Relaxed structures: In0.3125Al0.6875As0.6875Sb0.3125/Al0.9375Ga0.0625As0.1875Sb0.8125 on InP0.8125Sb0.1875(110)

Each layer is strained to the substrate's lattice, and an alloy is one quasirandom cell.

Bulk In0.3125Al0.6875As0.6875Sb0.3125, strained in its (110) plane (11 Al, 11 As, 5 In and 5 Sb atoms), relaxed in r2SCAN+rVV10:
32
Lattice="8.4924 0 0 0 12.01 0 0 0 8.3506" pbc="T T T"
In 0.116 0.093 1.031
Al 4.132 0.136 1.025
As 6.342 4.504 0.961
Al 0.018 5.801 1.035
As 2.249 10.585 0.96
As 2.156 4.426 1.072
Al 4.236 5.879 1.125
Sb 6.268 10.589 1.143
As 4.096 1.45 3.137
As 0.131 1.618 3.136
In 6.328 2.909 3.059
Al 2.153 3.003 3.138
As 4.296 7.381 3.125
Sb 8.425 7.437 3.13
In 2.225 9.047 3.115
Al 6.226 8.959 3.232
Al 4.121 5.948 5.128
As 6.24 10.602 5.104
In 0.004 0.044 5.226
Al 4.214 0.064 5.233
As 2.173 4.41 5.192
Al 0.162 5.862 5.229
Sb 6.354 4.524 5.306
As 2.228 10.582 5.297
In 6.348 9.028 7.206
As 4.221 1.539 7.304
As 0.014 1.707 7.305
Al 2.165 3.031 7.304
Sb 4.116 7.408 7.314
Sb 0.15 7.465 7.317
Al 2.175 9.17 7.317
Al 6.322 2.94 7.402

Bulk Al0.9375Ga0.0625As0.1875Sb0.8125, strained in its (110) plane (15 Al, 3 As, 1 Ga and 13 Sb atoms), relaxed in r2SCAN+rVV10:
32
Lattice="8.4924 0 0 0 12.01 0 0 0 8.641" pbc="T T T"
Sb 2.085 4.494 1.121
Sb 6.406 4.492 1.122
Al 4.261 6.014 1.102
Sb 2.082 10.5 1.123
Sb 6.408 10.487 1.108
Al 4.252 11.986 1.095
Al 8.482 0.093 1.191
Al 8.474 6.127 1.193
Al 6.476 2.916 3.245
Sb 4.261 1.47 3.26
As 8.474 1.459 3.267
Al 2.013 2.893 3.26
Sb 4.265 7.537 3.258
As 8.465 7.538 3.262
Al 2.017 8.93 3.251
Al 6.466 9.025 3.341
Al 8.396 0.002 5.3
Al 8.491 6.107 5.293
Sb 2.081 4.494 5.362
Sb 6.409 4.496 5.362
Al 4.245 5.988 5.381
Sb 2.099 10.51 5.366
As 6.41 10.509 5.356
Ga 4.344 11.912 5.369
Al 6.396 9.136 7.443
Sb 8.477 1.45 7.545
Sb 4.265 1.459 7.529
Al 2.102 3.009 7.545
Sb 4.274 7.53 7.544
Sb 8.472 7.518 7.546
Al 6.393 3.034 7.559
Al 2.108 9.045 7.559

A superlattice of the two layers (52 Al, 28 As, 2 Ga, 10 In and 36 Sb atoms), relaxed in r2SCAN:
128
Lattice="8.4924 0 0 0 12.01 0 0 0 33.9832" pbc="T T T"
As 6.341 4.557 0.955
Al 8.488 5.848 0.984
As 2.255 10.495 0.996
Al 4.146 0.023 1.129
As 2.155 4.505 1.091
Al 4.257 5.946 1.09
Sb 6.251 10.438 1.057
In 0.09 11.956 1.054
In 6.334 2.883 3.005
As 0.133 1.578 3.086
Al 2.15 2.99 3.108
As 4.296 7.342 3.15
Sb 8.427 7.405 3.134
As 4.099 1.427 3.159
Al 6.224 8.904 3.216
In 2.229 8.997 3.157
Al 4.122 5.884 5.129
As 6.243 10.581 5.066
In 0.007 0.033 5.211
Al 4.217 0.039 5.245
As 2.166 4.355 5.189
Al 0.159 5.81 5.219
Sb 6.357 4.464 5.286
As 2.227 10.563 5.306
In 6.348 8.992 7.169
As 4.223 1.498 7.314
As 0.014 1.657 7.32
Al 2.161 2.983 7.302
Sb 0.149 7.423 7.307
Sb 4.114 7.368 7.302
Al 2.172 9.134 7.309
Al 6.327 2.895 7.394
As 6.344 4.464 9.298
As 2.246 10.536 9.306
In 0.108 0.042 9.405
Al 4.132 0.086 9.372
As 2.153 4.388 9.406
Al 0.016 5.764 9.386
Al 4.238 5.834 9.464
Sb 6.263 10.528 9.483
In 6.329 2.875 11.399
In 2.228 8.977 11.441
As 4.096 1.418 11.465
As 0.128 1.572 11.518
Al 2.147 2.964 11.463
As 4.301 7.313 11.477
Sb 8.424 7.371 11.511
Al 6.226 8.897 11.579
As 6.234 10.555 13.437
Al 4.221 0.017 13.539
As 2.167 4.361 13.521
Al 4.125 5.906 13.504
Al 0.147 5.796 13.624
As 2.241 10.539 13.592
In 0.005 11.976 13.599
Sb 6.348 4.461 13.67
As 4.232 1.469 15.603
Al 2.139 2.92 15.571
Al 2.136 9.132 15.593
In 6.356 9.058 15.592
As 0.019 1.558 15.744
Al 6.358 2.823 15.718
Sb 4.123 7.424 15.659
Sb 0.121 7.457 15.677
Al 4.229 0.102 17.689
Al 0.02 0.235 17.838
Sb 2.081 4.414 17.814
Sb 6.416 4.456 17.827
Al 4.237 5.941 17.848
Sb 2.079 10.59 17.793
Al 0.013 6.096 17.944
Sb 6.413 10.651 17.884
Sb 4.264 1.503 19.939
Sb 4.271 7.576 19.928
Al 2.021 8.982 19.918
As 8.473 1.492 19.988
Al 2.013 2.905 20.003
Al 6.479 2.953 19.993
As 8.466 7.578 19.961
Al 6.468 9.089 20.049
Al 8.399 0.023 22.002
Al 0.001 6.165 22.004
Sb 2.085 4.554 22.068
Sb 6.407 4.557 22.085
Al 4.246 6.054 22.079
Sb 2.103 10.532 22.063
As 6.411 10.534 22.083
Ga 4.347 11.942 22.052
Sb 4.263 1.504 24.217
Sb 8.48 1.5 24.228
Al 6.395 9.169 24.166
Al 2.105 3.061 24.251
Al 6.391 3.08 24.27
Sb 4.273 7.569 24.257
Sb 8.476 7.561 24.26
Al 2.111 9.086 24.273
Al 4.253 0.032 26.437
Al 8.483 0.141 26.51
Sb 2.089 4.528 26.486
Sb 6.405 4.531 26.48
Al 4.26 6.055 26.454
Al 8.478 6.163 26.538
Sb 6.406 10.542 26.452
Sb 2.085 10.554 26.473
Sb 4.264 1.505 28.623
As 8.473 1.495 28.583
Al 2.013 2.925 28.631
Al 6.478 2.957 28.608
Sb 4.262 7.598 28.599
As 8.467 7.596 28.584
Al 2.015 8.994 28.613
Al 6.466 9.084 28.684
Al 8.398 0.068 30.625
Al 0.014 6.171 30.606
Sb 2.076 4.531 30.735
Sb 6.417 4.554 30.712
Al 4.235 6.016 30.693
As 6.415 10.549 30.715
Ga 4.335 11.954 30.746
Sb 2.088 10.545 30.764
Sb 8.476 1.6 32.8
Al 6.368 9.102 32.757
Sb 4.25 1.52 32.914
Al 6.347 3.136 32.948
Sb 0.012 7.533 32.88
Sb 4.255 7.497 32.89
Al 2.133 3.124 32.99
Al 2.148 9.086 32.98
